Relaxed point defects in TeZr8Ba9O27 (Cm)

Each is one defect in a periodic cell, named by the atoms that it adds and removes. Nearby atoms may have rearranged, and its site needn't be the most stable one. Unless it was free, the lattice is the bulk crystal's, which may come from another functional.

O in place of one Zr atom (Ba18O55Te2Zr15, charge -6), loosely relaxed in r2SCAN:
90
Lattice="-0.0285 0 8.4712 8.9294 -8.9343 -0.0223 8.9294 8.9343 -0.0223" pbc="T T T"
Zr 5.993 -5.843 0.03
O 7.241 -4.18 -0.011
Zr 9.165 -3.236 -0.018
O 10.111 -1.475 0.018
O 4.402 -1.377 0.009
O 7.363 -1.408 -0.019
Zr 5.966 0.066 -0.016
O 4.527 1.578 0.016
O 10.457 4.524 -0.022
O 7.601 4.621 -0.014
Zr 5.983 5.958 -0.016
O 7.514 7.48 0.061
O 7.326 -7.325 0.302
O 0.341 -0.139 1.812
Ba 9.156 -0.028 1.883
Ba 14.638 0.085 1.871
Ba 11.897 2.787 1.892
Ba 6.036 -2.892 2.05
Ba 11.996 -2.566 1.982
Ba 8.937 5.941 2.028
O 11.894 -5.899 2.094
O 8.943 -3.095 2.119
O 2.892 -2.809 2.094
Ba 3.097 0.128 2.102
O 5.977 0.068 2.121
Ba 5.914 3.026 2.054
O 8.904 3.063 2.101
O 5.967 5.963 2.122
O 5.846 -5.715 2.155
O 11.935 0.095 2.211
Ba 8.853 -6.039 2.255
O 7.607 7.315 4.122
Te 8.902 8.858 4.147
Zr 5.867 -5.88 4.237
Zr 11.919 -5.839 4.212
O 10.365 -4.49 4.24
O 7.431 -4.427 4.246
O 13.376 -4.344 4.222
Zr 8.968 -2.957 4.221
Zr 2.994 -2.946 4.223
Zr 14.876 -2.917 4.188
O 7.438 -1.485 4.227
O 10.427 -1.477 4.201
O 4.44 -1.378 4.199
O 13.544 -1.317 4.215
Zr 6.026 0.054 4.224
Zr 11.887 0.113 4.218
O 16.115 1.517 4.169
O 4.521 1.598 4.213
O 7.428 1.556 4.234
O 10.357 1.55 4.22
O 13.244 1.709 4.237
Zr 8.917 3.012 4.205
O 7.393 4.478 4.203
O 10.37 4.579 4.192
O 4.464 -4.303 4.255
O 1.473 -1.4 4.299
O 1.589 1.549 4.314
O 17.703 -0.023 5.99
Ba 8.847 -6.04 6.168
O 11.915 0.064 6.22
O 11.925 -5.893 6.332
O 8.943 -3.056 6.332
O 2.971 -2.872 6.323
Ba 3.053 0.102 6.322
O 5.898 0.054 6.325
O 8.895 3.101 6.311
Ba 8.909 5.946 6.321
O 6.041 6.008 6.311
O 5.971 -5.853 6.357
Ba 6.017 -2.904 6.405
Ba 11.991 -2.606 6.405
Ba 5.901 3.02 6.379
Ba 14.637 0.105 6.539
Ba 11.884 2.797 6.528
Ba 9.157 -0.045 6.566
O 10.291 7.412 8.211
Zr 11.727 -5.765 8.435
O 9.603 -5.396 8.443
O 11.224 -3.75 8.436
Zr 2.968 -2.935 8.439
O 13.546 -1.532 8.419
Te 0.103 0.012 8.429
O 1.845 1.194 8.436
O 7.388 1.584 8.429
O 10.293 1.641 8.44
O 13.425 1.752 8.433
Zr 8.902 3.017 8.435
O 4.718 4.331 8.444
O 4.396 -4.332 8.456

O in place of one Zr atom (Ba18O55Te2Zr15, charge -3, atomic moments summing to 0.9 μB), loosely relaxed in r2SCAN:
90
Lattice="-0.0285 0 8.4712 8.9294 -8.9343 -0.0223 8.9294 8.9343 -0.0223" pbc="T T T"
O 7.379 -4.466 -0.01
Zr 2.99 -2.963 0.014
Zr 8.912 -2.978 0.004
O 4.482 -1.545 -0.007
O 10.404 -1.444 -0.002
O 13.46 -1.409 0.003
Zr 5.972 0.007 -0.004
Zr 11.914 -0.023 -0.004
O 10.455 1.513 -0.02
O 13.368 1.519 0.001
Zr 8.968 2.974 0.013
Zr 14.832 2.996 0.008
O 7.5 4.48 -0.008
O 10.43 4.478 0.023
Zr 5.961 5.945 0.011
O 10.297 -4.347 0.124
O 1.316 1.317 0.107
O 4.538 1.323 0.135
O 13.353 4.46 0.075
O 13.484 -4.296 0.163
O 8.727 8.718 1.797
Ba 9.166 -5.94 1.938
Ba 5.667 2.968 1.927
Ba 11.878 -3.185 1.994
Ba 2.997 0.197 2.001
Ba 5.948 -2.956 2.136
O 2.918 -2.92 2.126
O 8.771 -2.862 2.128
O 6.092 -0.118 2.128
Ba 8.925 -0.019 2.128
O 11.901 0.033 2.108
Ba 14.853 0.002 2.133
O 8.975 2.971 2.114
Ba 11.9 2.968 2.139
O 14.878 2.951 2.111
Ba 8.928 5.927 2.137
O 6.158 6.133 2.134
O 11.856 -5.996 2.232
O 13.374 -4.415 4.04
O 10.384 -4.431 4.088
O 1.513 1.394 4.118
O 4.47 1.443 4.095
Zr 5.934 -5.937 4.239
Zr 8.923 -2.99 4.237
Zr 2.98 -2.938 4.247
O 4.482 -1.52 4.237
O 10.366 -1.448 4.208
O 13.434 -1.438 4.184
Zr 11.89 -0.055 4.232
Zr 5.935 0.013 4.233
O 10.425 1.501 4.232
O 13.364 1.507 4.214
Zr 2.977 2.992 4.194
Zr 8.916 2.965 4.213
O 10.401 4.483 4.199
O 13.346 4.477 4.161
Zr 5.927 5.939 4.247
O 7.377 -4.429 4.272
O 7.432 -1.484 4.346
Te 0.042 0.008 4.258
O 7.468 1.47 4.27
O 7.446 4.46 4.257
O 10.386 7.431 4.294
O 7.37 -7.384 4.415
O 7.413 7.388 4.516
O 0.148 0.117 6.159
O 11.18 -5.966 6.253
O 8.943 -3.021 6.339
Ba 5.931 -2.929 6.35
O 5.899 0.049 6.337
Ba 8.922 -0.039 6.342
O 11.909 0.021 6.341
Ba 14.818 -0.024 6.308
O 3.691 2.977 6.287
Ba 11.877 2.965 6.317
Ba 8.926 5.925 6.32
O 11.9 5.881 6.345
Ba 8.76 -5.924 6.441
Ba 6.106 2.97 6.414
O 8.963 3.005 6.351
O 14.752 3.055 6.361
O 5.827 5.841 6.352
Ba 11.875 -3.343 6.606
Ba 3.002 0.331 6.565
O 7.449 7.438 8.183
O 7.403 -1.495 8.332
O 7.468 1.486 8.446
O 16.285 1.461 8.4
O 10.347 7.443 8.399
Te 8.875 8.897 8.407

O in place of one Te atom (Ba18O55TeZr16, charge +2), loosely relaxed in r2SCAN:
90
Lattice="-0.0285 0 8.4712 8.9294 -8.9343 -0.0223 8.9294 8.9343 -0.0223" pbc="T T T"
Zr 5.976 -5.979 0.007
Zr 8.928 -2.979 -0.011
O 7.392 -1.519 -0.009
O 10.393 -1.459 -0.014
O 4.325 -1.396 0
Zr 5.965 0.003 -0.007
Zr 11.898 0.007 -0.017
O 7.477 1.45 -0.009
O 10.437 1.525 -0.011
O 1.643 1.567 0.008
Zr 2.989 2.98 -0.002
Zr 8.926 2.953 -0.011
O 7.398 4.408 -0.017
O 10.353 4.564 -0.021
Zr 5.949 5.937 -0.001
Zr 11.968 5.89 -0.014
O 10.157 7.581 0.046
O 16.244 1.569 0.064
O 7.438 7.329 0.093
O 9.147 8.457 0.37
O 0.241 -0.197 1.717
Ba 8.941 -6.042 1.953
Ba 14.901 0.007 1.982
Ba 6.007 -2.969 2.117
O 8.916 -2.983 2.103
Ba 11.873 -2.955 2.072
Ba 3.048 0.037 2.097
O 5.927 -0.006 2.113
Ba 8.93 -0.02 2.121
O 11.915 0.001 2.096
Ba 11.886 2.915 2.114
O 3.027 3.023 2.136
Ba 5.976 2.951 2.103
O 8.925 2.998 2.109
O 14.782 3.065 2.118
Ba 8.898 5.849 2.114
O 5.917 5.917 2.133
O 11.84 6.004 2.103
O 1.316 1.309 4.03
O 16.503 1.329 3.972
O 7.567 7.582 4.028
O 10.248 7.571 4.131
Zr 11.937 -5.906 4.211
O 7.416 -4.499 4.226
O 10.393 -4.524 4.208
Zr 8.93 -3.029 4.222
Zr 14.827 -3.01 4.209
O 4.408 -1.49 4.233
O 7.41 -1.511 4.219
O 10.43 -1.52 4.206
O 13.424 -1.489 4.209
Zr 5.932 -0.012 4.239
Zr 11.932 -0.021 4.221
O 4.384 1.453 4.234
O 7.399 1.511 4.227
O 10.42 1.496 4.21
O 13.413 1.487 4.21
Zr 8.92 2.968 4.234
Zr 14.825 3.017 4.209
O 7.459 4.526 4.23
O 10.398 4.502 4.228
Zr 2.976 -2.994 4.253
O 4.459 4.465 4.293
O 13.352 4.49 4.297
Te 8.907 8.915 4.339
O 17.798 0.021 6.138
O 5.982 -6.007 6.311
Ba 5.995 -2.97 6.347
O 8.907 -2.967 6.334
O 5.92 -0.012 6.347
Ba 8.919 -0.024 6.328
O 11.875 0.002 6.33
O 2.924 2.942 6.306
Ba 11.878 2.913 6.329
O 8.916 2.983 6.341
O 6.026 6.045 6.322
Ba 11.861 -2.958 6.354
O 2.783 -2.805 6.369
Ba 2.942 0.05 6.439
Ba 5.949 2.952 6.36
Ba 8.876 5.921 6.396
Ba 8.91 -6.06 6.534
Ba 14.942 0.014 6.508
O 4.392 -4.397 8.382
O 7.396 -4.44 8.445
O 10.406 -4.433 8.441
O 13.381 -4.405 8.363
O 13.387 -1.462 8.435
O 13.308 1.536 8.433
O 4.53 1.566 8.456

O in place of one Te atom (Ba18O55TeZr16, charge -2), loosely relaxed in r2SCAN:
90
Lattice="-0.0285 0 8.4712 8.9294 -8.9343 -0.0223 8.9294 8.9343 -0.0223" pbc="T T T"
O 7.362 -7.298 0.046
Zr 5.957 -5.961 -0.009
O 7.387 -4.392 -0.01
O 10.425 -4.385 -0.021
Zr 8.925 -2.968 -0.014
Zr 14.845 -3.002 -0.028
O 13.224 -1.563 0.01
O 4.503 -1.521 0.014
O 7.431 -1.467 0.016
O 10.317 -1.39 -0.011
O 1.873 -1.204 0.013
Zr 5.966 -0.005 -0.009
Zr 11.904 0 -0.018
O 4.493 1.493 -0.005
O 13.394 1.462 -0.015
O 10.459 1.589 -0.027
Zr 8.927 2.99 -0.01
O 13.313 4.442 0.01
O 7.415 4.454 0.008
O 10.311 4.623 0.009
Zr 11.963 5.896 0.009
O 13.345 -4.443 0.068
O 9.38 7.85 0.271
O 9.199 8.448 1.62
Ba 15.116 -0.041 1.84
Ba 8.969 -6.155 1.895
O 11.862 -5.987 2.104
O 5.882 -5.884 2.133
Ba 5.975 -2.984 2.13
O 8.912 -2.971 2.11
Ba 11.894 -2.976 2.07
O 14.915 -2.927 2.102
Ba 2.993 0.04 2.099
O 5.943 0.031 2.114
Ba 8.925 -0.003 2.122
O 11.843 0.035 2.108
Ba 11.914 2.948 2.123
Ba 5.936 2.986 2.112
O 8.918 2.963 2.111
O 11.867 5.98 2.121
Ba 8.897 5.867 2.158
O 13.36 -4.459 4.084
O 7.396 -7.41 4.243
Zr 5.943 -5.955 4.216
Zr 11.891 -5.933 4.202
O 10.398 -4.47 4.233
O 7.37 -4.415 4.242
Zr 8.918 -3.018 4.223
Zr 14.843 -2.975 4.214
O 4.431 -1.469 4.228
O 7.42 -1.477 4.208
O 10.398 -1.487 4.221
O 13.377 -1.483 4.224
Zr 5.931 0.008 4.239
Zr 11.926 -0.003 4.212
O 4.466 1.518 4.231
O 10.38 1.486 4.245
O 13.311 1.56 4.225
O 7.407 4.459 4.207
O 10.408 4.464 4.203
Te 8.944 8.899 4.155
O 4.433 -4.425 4.251
Zr 2.965 -2.979 4.268
O 1.502 1.463 4.264
O 7.42 1.5 4.252
Zr 8.911 2.991 4.252
O 7.433 7.41 4.324
O 10.383 7.453 4.297
O 8.924 -8.913 6.01
Ba 5.959 -2.979 6.341
Ba 11.872 -2.978 6.35
O 8.882 -2.936 6.34
O 5.927 -0.009 6.348
Ba 8.923 -0.015 6.331
O 11.858 0.015 6.337
Ba 5.927 2.985 6.344
O 8.908 3.013 6.35
Ba 11.893 2.957 6.321
O 14.801 3.035 6.323
O 3.052 3.057 6.319
O 5.803 5.791 6.312
Ba 15.001 0.044 6.387
Ba 2.865 0.089 6.406
O 11.869 5.962 6.359
Ba 8.903 -6.163 6.461
Ba 8.834 6.159 6.499
O 15.97 -1.461 8.223
O 10.422 -7.249 8.353
O 7.433 1.494 8.444
Zr 2.952 2.972 8.459

O in place of one Te atom (Ba18O55TeZr16, charge -4), loosely relaxed in r2SCAN:
90
Lattice="-0.0285 0 8.4712 8.9294 -8.9343 -0.0223 8.9294 8.9343 -0.0223" pbc="T T T"
O 7.439 -4.422 -0.003
O 10.418 -4.424 -0.01
O 7.432 4.406 -0.004
O 10.423 4.409 -0.014
O 4.469 -4.464 0.222
O 13.383 -4.463 0.2
O 8.932 -8.212 1.842
Ba 2.541 -0.007 1.789
Ba 15.32 -0.008 1.761
O 8.936 8.212 1.852
O 6.055 -6.057 2.107
O 11.787 -6.06 2.091
Ba 8.922 -5.823 2.065
Ba 5.914 -2.969 2.091
Ba 11.934 -2.965 2.072
O 8.919 -2.92 2.085
O 6.003 -0.012 2.095
Ba 8.921 -0.003 2.105
O 11.843 -0.005 2.085
O 8.925 2.913 2.083
Ba 5.921 2.955 2.088
Ba 11.933 2.957 2.069
Ba 8.923 5.816 2.06
O 6.052 6.041 2.11
O 11.789 6.049 2.092
O 4.45 4.447 3.994
O 13.376 4.458 3.971
O 7.401 -4.426 4.164
O 10.417 -4.438 4.153
Zr 8.914 -2.979 4.225
O 13.323 -1.553 4.213
O 4.503 -1.549 4.231
O 7.441 -1.471 4.23
O 10.389 -1.471 4.22
Zr 5.888 -0.005 4.202
Zr 11.948 -0.007 4.193
O 4.481 1.52 4.228
O 7.433 1.47 4.222
O 10.394 1.467 4.216
O 13.34 1.528 4.214
Zr 2.967 2.983 4.217
Zr 8.914 2.972 4.222
Zr 14.863 2.98 4.188
O 7.407 4.425 4.167
O 10.417 4.43 4.159
Zr 5.935 5.95 4.213
Zr 11.897 5.944 4.195
Te 8.927 -8.92 4.302
O 16.292 -1.548 4.442
O 7.391 -7.385 4.458
O 1.539 -1.523 4.468
O 1.512 1.521 4.464
O -0.009 0 6.176
O 5.732 -5.719 6.306
O 12.082 -5.727 6.287
Ba 5.933 -2.966 6.324
O 8.911 -2.969 6.321
Ba 11.889 -2.964 6.306
O 5.934 -0.002 6.324
Ba 8.906 -0.003 6.306
O 11.874 -0.003 6.315
Ba 5.935 2.953 6.317
O 8.91 2.953 6.318
Ba 11.887 2.956 6.304
O 5.729 5.706 6.31
O 12.087 5.716 6.289
Ba 2.833 0.002 6.438
Ba 15.002 -0.003 6.393
Ba 8.904 -6.186 6.527
Ba 8.904 6.188 6.518
O 1.665 -1.578 8.18
O 16.143 -1.593 8.16
O 1.662 1.57 8.183
O 16.139 1.583 8.158
Zr 5.913 -5.931 8.44
Zr 11.882 -5.937 8.424
Zr 8.902 -2.949 8.431
O 4.51 -1.53 8.447
O 7.437 -1.465 8.416
O 10.369 -1.467 8.416
O 13.298 -1.527 8.429
Zr 5.904 -0.004 8.447
Zr 11.903 -0.003 8.435
O 4.519 1.534 8.45
O 7.44 1.453 8.421
O 10.364 1.454 8.417
O 13.286 1.533 8.429
Zr 8.902 2.938 8.427
Zr 5.918 5.921 8.437
Zr 11.88 5.924 8.422

O in place of one Te atom (Ba18O55TeZr16, charge +1, atomic moments summing to 0.9 μB), loosely relaxed in r2SCAN:
90
Lattice="-0.0285 0 8.4712 8.9294 -8.9343 -0.0223 8.9294 8.9343 -0.0223" pbc="T T T"
O 10.422 -4.431 -0.022
O 4.321 -1.401 0.008
Zr 5.96 -0.002 -0.013
Zr 11.903 0.004 -0.031
O 7.489 1.431 -0.016
O 10.44 1.529 -0.007
O 4.567 1.564 -0.011
O 16.237 1.568 0.032
Zr 2.98 2.974 -0.002
Zr 14.9 2.957 -0.025
Zr 11.962 5.887 -0.012
O 7.391 7.293 0.033
O 10.208 7.647 0.454
O 9.131 8.437 0.695
Ba 8.941 -6.002 1.95
Ba 14.932 0.001 1.949
Ba 5.998 -2.97 2.119
O 8.915 -2.964 2.094
Ba 11.871 -2.966 2.069
O 5.94 -0.008 2.112
Ba 8.926 -0.025 2.108
O 11.912 -0.008 2.085
Ba 3.067 0.075 2.11
O 0.28 0.207 2.093
Ba 5.966 2.948 2.094
Ba 11.889 2.922 2.111
O 3.01 2.996 2.129
O 8.914 2.997 2.103
O 14.763 3.076 2.103
Ba 8.87 5.817 2.094
O 5.899 5.884 2.115
O 11.916 5.917 2.104
O 7.567 7.551 3.936
O 16.497 1.346 4.014
O 10.299 7.531 4.062
Zr 11.913 -5.921 4.213
O 7.411 -4.489 4.197
O 10.399 -4.507 4.181
Zr 8.929 -3.027 4.216
Zr 14.826 -3.011 4.186
O 4.422 -1.5 4.227
O 7.419 -1.504 4.224
O 10.43 -1.515 4.203
O 13.429 -1.485 4.194
Zr 5.932 -0.013 4.241
Zr 11.938 -0.023 4.209
O 1.363 1.35 4.171
O 4.408 1.468 4.229
O 7.404 1.507 4.226
O 10.419 1.492 4.191
O 13.406 1.495 4.194
Zr 8.92 2.967 4.233
Zr 14.844 2.999 4.203
O 7.455 4.516 4.234
O 10.403 4.489 4.227
Zr 11.895 5.945 4.22
Te 8.936 8.893 4.182
O 4.459 4.463 4.264
O 13.357 4.485 4.332
O 8.879 8.834 6.03
O 5.984 -6.005 6.302
Ba 5.991 -2.978 6.335
O 8.903 -2.969 6.324
Ba 11.866 -2.976 6.339
O 5.919 -0.015 6.344
Ba 8.922 -0.025 6.325
O 11.869 0.009 6.317
Ba 11.879 2.915 6.316
O 2.959 2.982 6.294
O 8.923 2.964 6.335
O 6.011 6.033 6.299
O 2.755 -2.775 6.381
Ba 2.882 0.052 6.446
Ba 5.929 2.955 6.356
Ba 8.864 5.966 6.399
Ba 8.916 -6.165 6.518
Ba 15.001 -0.009 6.482
O 4.381 -4.401 8.325
O 13.35 -4.407 8.339
Zr 8.893 -2.982 8.446
O 7.354 -1.526 8.449
O 10.351 -1.452 8.439
O 13.362 -1.474 8.427
O 13.308 1.535 8.426
O 1.615 1.576 8.37
Zr 8.893 2.951 8.447
O 7.347 4.376 8.437
O 10.308 4.577 8.444
O 7.385 -4.438 8.45
Zr 5.901 5.92 8.454

O in place of one Te atom (Ba18O55TeZr16, charge -3, atomic moments summing to 0.9 μB), loosely relaxed in r2SCAN:
90
Lattice="-0.0285 0 8.4712 8.9294 -8.9343 -0.0223 8.9294 8.9343 -0.0223" pbc="T T T"
Zr 5.914 -5.916 -0.006
O 7.405 -4.393 -0.016
Zr 14.863 -2.966 -0.001
Zr 2.948 -2.945 0.001
Zr 8.919 -2.949 -0.019
O 4.728 -1.665 0.042
O 10.415 -1.489 -0.015
O 13.286 -1.529 -0.004
Zr 11.872 0.009 -0.016
O 10.306 1.39 0.006
O 7.375 1.55 -0.019
O 13.324 1.515 -0.029
O 16.23 1.623 -0.031
Zr 8.935 3.004 -0.004
O 7.467 4.505 0.003
O 10.38 -7.192 0.064
O 10.017 6.702 0.515
Ba 2.589 -0.027 1.786
Ba 8.876 -6.066 1.944
Ba 15.021 0.029 1.897
O 11.929 -5.881 2.1
Ba 5.916 -2.968 2.1
O 8.907 -2.95 2.098
O 14.847 -2.974 2.135
Ba 11.866 -2.938 2.067
O 5.99 0.027 2.102
Ba 8.912 0.021 2.097
O 11.871 0.013 2.104
Ba 5.921 2.949 2.08
O 8.88 2.982 2.117
Ba 11.877 3.006 2.074
O 14.843 3.007 2.111
O 3.129 -3.021 2.161
O 17.742 -0.005 2.335
Ba 8.725 5.917 2.305
O 10.295 -7.498 4.131
Te 8.882 -8.902 4.217
Zr 5.92 -5.936 4.231
Zr 11.881 -5.891 4.158
O 7.413 -4.479 4.223
O 10.393 -4.457 4.188
O 13.316 -4.406 4.222
Zr 8.888 -3 4.221
O 7.386 -1.497 4.222
O 10.388 -1.477 4.211
O 13.365 -1.484 4.22
Zr 5.91 0.014 4.184
Zr 11.91 0.026 4.215
O 16.411 1.429 4.202
O 7.439 1.472 4.22
O 10.407 1.525 4.216
O 13.387 1.507 4.209
O 4.487 1.586 4.191
O 7.325 4.426 4.249
O 10.365 4.506 4.162
O 13.376 4.468 4.214
Zr 11.887 5.956 4.212
O 10.289 7.552 4.209
Zr 14.809 -2.961 4.263
O 4.4 -1.448 4.269
O 16.403 -1.386 4.271
Zr 8.898 3.001 4.259
O 8.918 -8.847 6.071
Ba 2.999 0.192 6.131
O 11.852 -5.951 6.274
O 5.909 -5.935 6.319
O 8.899 -2.95 6.324
O 14.804 -2.994 6.31
O 5.921 0.036 6.322
Ba 8.883 0.01 6.344
O 11.854 0.004 6.331
O 8.872 2.936 6.338
O 11.913 5.809 6.276
Ba 5.901 -2.963 6.365
Ba 11.845 -2.957 6.369
Ba 5.942 2.999 6.371
Ba 11.866 3.014 6.355
Ba 8.879 -6.114 6.534
Ba 14.979 0.046 6.49
Ba 8.931 6.327 6.675
O 2.236 -1.078 7.944
Zr 11.854 -5.954 8.421
O 10.425 -4.364 8.427
O 16.084 -1.472 8.371
O 7.518 -1.374 8.42
Zr 5.894 -0.012 8.449
O 4.391 1.452 8.448
O 10.541 4.226 8.398
O 4.448 4.442 8.436
O 13.339 4.472 8.429

Ba in place of one O atom (Ba19O53Te2Zr16, charge +2), loosely relaxed in r2SCAN:
90
Lattice="-0.0285 0 8.4712 8.9294 -8.9343 -0.0223 8.9294 8.9343 -0.0223" pbc="T T T"
O 10.405 -7.295 -0.015
Zr 5.943 -5.937 -0.003
O 7.463 -4.465 -0.017
Zr 2.947 -2.946 0.049
Zr 8.91 -2.86 -0.018
O 4.421 -1.47 0.007
O 7.378 -1.487 -0.013
O 16.32 -1.461 0.033
Zr 5.913 0.024 -0.002
O 7.44 1.435 0.007
O 13.382 1.515 -0.024
O 4.481 1.555 -0.002
O 10.401 4.415 -0.018
O 4.49 -4.468 0.069
O 10.379 7.389 0.21
O 8.6 -8.488 1.762
Ba 8.83 5.667 1.828
Ba 9.082 -5.682 1.912
Ba 14.683 -0.114 1.958
Ba 2.913 0.143 2.035
O 6.166 -6.141 2.131
O 11.937 -5.869 2.079
Ba 11.9 -2.951 2.126
Ba 5.941 -2.88 2.07
O 8.906 -2.92 2.088
O 5.895 0.001 2.111
O 11.891 0.031 2.081
O 8.916 2.946 2.09
Ba 11.8 2.992 2.054
O 5.925 5.926 2.087
O 11.853 5.915 2.137
Ba 8.878 0.021 2.171
Ba 5.919 2.957 2.164
O 16.034 -1.256 4.143
O 13.303 4.453 4.083
Te 9.339 7.636 4.141
Ba 7.96 -7.724 4.157
O 10.274 -7.095 4.22
Zr 11.878 -5.921 4.212
Zr 5.746 -5.763 4.213
O 7.518 -4.626 4.205
O 10.515 -4.273 4.204
Zr 14.861 -2.98 4.194
Zr 8.92 -2.936 4.21
O 13.263 -1.565 4.199
O 7.508 -1.43 4.214
O 10.373 -1.412 4.224
Zr 5.885 -0.036 4.236
Zr 11.885 0.006 4.202
O 4.395 1.449 4.241
O 13.602 1.394 4.186
O 7.411 1.506 4.217
O 10.453 1.525 4.213
Zr 8.924 2.998 4.223
O 4.523 4.449 4.244
O 7.498 4.546 4.218
Zr 2.977 -2.961 4.266
O 4.774 -1.768 4.255
O 2.364 -1.013 4.271
O 10.47 4.397 4.251
O 9.078 8.416 5.884
O 5.915 -5.908 6.258
O 11.909 -5.87 6.342
O 14.879 -2.956 6.332
O 8.875 -2.949 6.334
Ba 11.883 -2.948 6.287
Ba 8.87 0.014 6.264
O 11.909 0.044 6.323
O 8.88 2.935 6.344
Ba 5.907 2.958 6.289
Ba 5.922 -2.903 6.42
Ba 14.665 -0.124 6.404
O 5.898 0.014 6.357
Ba 11.816 2.993 6.388
O 11.857 5.921 6.361
Ba 9.044 -5.66 6.494
Ba 2.912 0.127 6.469
Ba 8.845 5.753 6.581
O 16.285 1.5 8.024
Zr 11.924 -5.887 8.439
O 10.393 -4.375 8.444
O 13.336 -4.399 8.428
Zr 14.797 -3.013 8.432
O 13.344 -1.469 8.428
O 10.343 -1.419 8.424
Zr 11.822 0.021 8.44
Te 17.707 0.084 8.385
O 10.387 1.5 8.432
Zr 8.855 2.866 8.443
O 7.355 4.404 8.444

Ba in place of one O atom (Ba19O53Te2Zr16, charge +4), loosely relaxed in r2SCAN:
90
Lattice="-0.0285 0 8.4712 8.9294 -8.9343 -0.0223 8.9294 8.9343 -0.0223" pbc="T T T"
O 7.445 -4.459 0.013
O 10.419 -4.457 0.005
Zr 8.923 -2.938 -0.011
O 4.439 -1.482 0.012
O 7.423 -1.486 0
O 13.357 -1.503 -0.006
Zr 5.95 -0.004 -0.014
O 13.395 1.5 0.002
O 4.489 -4.439 0.078
O 7.491 4.481 0.06
O 4.493 4.475 0.18
Ba 8.934 -5.726 2.095
Ba 5.946 -2.954 2.102
O 8.927 -2.975 2.097
Ba 11.896 -2.932 2.084
O 15.015 -2.745 2.085
Ba 3.125 -0.001 2.101
O 5.911 0.025 2.103
Ba 8.913 -0.022 2.092
O 11.807 0.058 2.087
Ba 14.355 0.169 2.096
O 8.983 2.716 2.091
O 2.8 2.808 2.11
O 15.003 2.824 2.084
Ba 11.982 2.905 2.085
Ba 5.99 2.971 2.099
Ba 9.388 5.102 2.083
O 11.849 5.963 2.086
Ba 8.126 7.624 2.108
O 4.479 4.47 4.035
O 4.476 -4.434 4.141
O 7.48 4.489 4.134
Zr 11.958 -5.88 4.205
O 7.428 -4.456 4.188
O 10.404 -4.455 4.181
Zr 2.985 -2.97 4.249
Zr 14.877 -2.961 4.232
Zr 8.907 -2.938 4.206
O 4.422 -1.482 4.199
O 7.409 -1.484 4.199
O 10.381 -1.477 4.227
O 13.337 -1.506 4.172
O 1.415 -1.407 4.23
Zr 5.935 -0.004 4.22
O 4.42 1.486 4.231
O 13.377 1.503 4.171
Zr 5.927 -5.896 4.262
Zr 11.83 -0.015 4.258
O 7.39 1.485 4.257
O 10.377 1.452 4.331
Zr 8.889 2.87 4.291
O 10.469 4.383 4.264
Te 8.997 -8.67 4.439
O 16.269 -1.388 4.487
O 7.53 -7.354 4.63
O 10.405 -7.395 4.608
O 12.04 -5.756 6.322
Ba 8.951 -5.681 6.337
O 2.978 -2.959 6.344
O 8.883 -2.952 6.331
Ba 11.88 -2.953 6.327
Ba 5.948 -2.942 6.344
Ba 8.857 -0.067 6.334
Ba 3.111 0.004 6.344
O 5.906 -0.037 6.337
O 11.925 -0.022 6.322
Ba 14.772 0.021 6.32
Ba 5.92 2.965 6.341
O 8.829 2.986 6.326
Ba 11.881 2.984 6.327
O 14.72 3.117 6.318
O 5.817 5.799 6.342
Ba 8.902 5.932 6.333
O 0.13 -0.14 6.356
O 10.402 -7.404 8.047
O 7.527 -7.359 8.055
O 16.27 -1.395 8.137
Te 8.999 -8.682 8.228
O 10.37 1.456 8.32
Zr 5.917 -5.9 8.421
Zr 11.945 -5.88 8.439
Zr 2.977 -2.973 8.439
Zr 14.867 -2.961 8.414
O 10.368 -1.479 8.428
Zr 11.818 -0.017 8.389
O 7.38 1.479 8.405
Zr 8.876 2.862 8.362
O 10.455 4.384 8.386
O 1.404 -1.406 8.464
O 4.41 1.491 8.453
